Relaxed surfaces of Pr4Ni25 (R-3m)

Miller indices refer to the conventional cell with roughly a = 4.9 Å, c = 54.7 Å. A slab's termination, or an adsorbate's site, needn't be the most stable one. Unless it was free, the lattice is the bulk crystal's, which may come from another functional.

A (0001) slab with C added as an adsorbate (1 C, 25 Ni and 4 Pr atoms, net moment 9.6 μB), relaxed in r2SCAN with the first 22 atoms held:
30
Lattice="4.9268 0 0 -2.4634 4.2667 0 0 0 32.3483" pbc="T T F"
Ni 0 0 6.531
Ni 2.463 0 7.014
Ni -1.232 2.133 7.014
Ni 1.232 2.133 7.014
Ni 2.463 1.422 8.985
Ni 0 2.844 8.984
Pr 0 0 9.171
Ni 2.463 0 10.977
Ni -1.232 2.133 10.977
Ni 1.232 2.133 10.977
Pr 0 0 12.975
Ni 2.463 1.422 12.953
Ni 0 2.844 12.953
Ni 2.463 0 14.924
Ni -1.232 2.133 14.924
Ni 1.232 2.133 14.924
Pr 0 0 16.873
Ni 2.463 1.422 16.895
Ni 0 2.844 16.895
Ni 2.463 0 18.871
Ni -1.232 2.133 18.871
Ni 1.232 2.133 18.871
Ni 2.545 1.382 20.843
Ni -0.077 2.896 20.839
Pr 2.465 4.26 20.768
Ni 1.278 2.251 22.679
Ni 3.837 1.812 22.932
Ni -0.326 4.244 22.904
C 0.482 0.872 23.351
Ni 2.404 3.646 23.953

A (0001) slab (25 Ni and 4 Pr atoms, net moment 12 μB), relaxed in r2SCAN with the first 22 atoms held:
29
Lattice="4.9268 0 0 -2.4634 4.2667 0 0 0 32.3483" pbc="T T F"
Ni 0 0 6.531
Ni 2.463 0 7.014
Ni -1.232 2.133 7.014
Ni 1.232 2.133 7.014
Ni 2.463 1.422 8.985
Ni 0 2.844 8.984
Pr 0 0 9.171
Ni 2.463 0 10.977
Ni -1.232 2.133 10.977
Ni 1.232 2.133 10.977
Pr 0 0 12.975
Ni 2.463 1.422 12.953
Ni 0 2.844 12.953
Ni 2.463 0 14.924
Ni -1.232 2.133 14.924
Ni 1.232 2.133 14.924
Pr 0 0 16.873
Ni 2.463 1.422 16.895
Ni 0 2.844 16.895
Ni 2.463 0 18.871
Ni -1.232 2.133 18.871
Ni 1.232 2.133 18.871
Pr 0 0 20.683
Ni 2.464 1.422 20.864
Ni 0 2.845 20.864
Ni 2.463 0 22.835
Ni -1.232 2.133 22.835
Ni 1.232 2.134 22.834
Ni 0 0 23.333

A (0001) slab with O added as an adsorbate (25 Ni, 1 O and 4 Pr atoms, net moment 11.5 μB), relaxed in r2SCAN with the first 22 atoms held:
30
Lattice="4.9268 0 0 -2.4634 4.2667 0 0 0 32.3483" pbc="T T F"
Ni 0 0 6.531
Ni 2.463 0 7.014
Ni -1.232 2.133 7.014
Ni 1.232 2.133 7.014
Ni 2.463 1.422 8.985
Ni 0 2.844 8.984
Pr 0 0 9.171
Ni 2.463 0 10.977
Ni -1.232 2.133 10.977
Ni 1.232 2.133 10.977
Pr 0 0 12.975
Ni 2.463 1.422 12.953
Ni 0 2.844 12.953
Ni 2.463 0 14.924
Ni -1.232 2.133 14.924
Ni 1.232 2.133 14.924
Pr 0 0 16.873
Ni 2.463 1.422 16.895
Ni 0 2.844 16.895
Ni 2.463 0 18.871
Ni -1.232 2.133 18.871
Ni 1.232 2.133 18.871
Pr 2.463 4.266 20.686
Ni 0 2.833 20.845
Ni 2.463 1.45 20.865
Ni 0 4.238 22.784
Ni 1.277 2.107 22.921
Ni 3.65 2.107 22.921
Ni 2.463 4.136 23.403
O 0 1.533 24.069

A (0001) slab with O added as an adsorbate (25 Ni, 1 O and 4 Pr atoms, net moment 11.4 μB), relaxed in r2SCAN with the first 22 atoms held:
30
Lattice="4.9268 0 0 -2.4634 4.2667 0 0 0 32.3483" pbc="T T F"
Ni 0 0 6.531
Ni 2.463 0 7.014
Ni -1.232 2.133 7.014
Ni 1.232 2.133 7.014
Ni 2.463 1.422 8.985
Ni 0 2.844 8.984
Pr 0 0 9.171
Ni 2.463 0 10.977
Ni -1.232 2.133 10.977
Ni 1.232 2.133 10.977
Pr 0 0 12.975
Ni 2.463 1.422 12.953
Ni 0 2.844 12.953
Ni 2.463 0 14.924
Ni -1.232 2.133 14.924
Ni 1.232 2.133 14.924
Pr 0 0 16.873
Ni 2.463 1.422 16.895
Ni 0 2.844 16.895
Ni 2.463 0 18.871
Ni -1.232 2.133 18.871
Ni 1.232 2.133 18.871
Pr 0 0 20.721
Ni 0 2.845 20.827
Ni 2.463 1.422 20.866
Ni 2.462 0.044 22.904
Ni 1.27 2.11 22.904
Ni 3.654 2.11 22.904
Ni 2.462 4.266 23.402
O -0.002 2.843 23.977
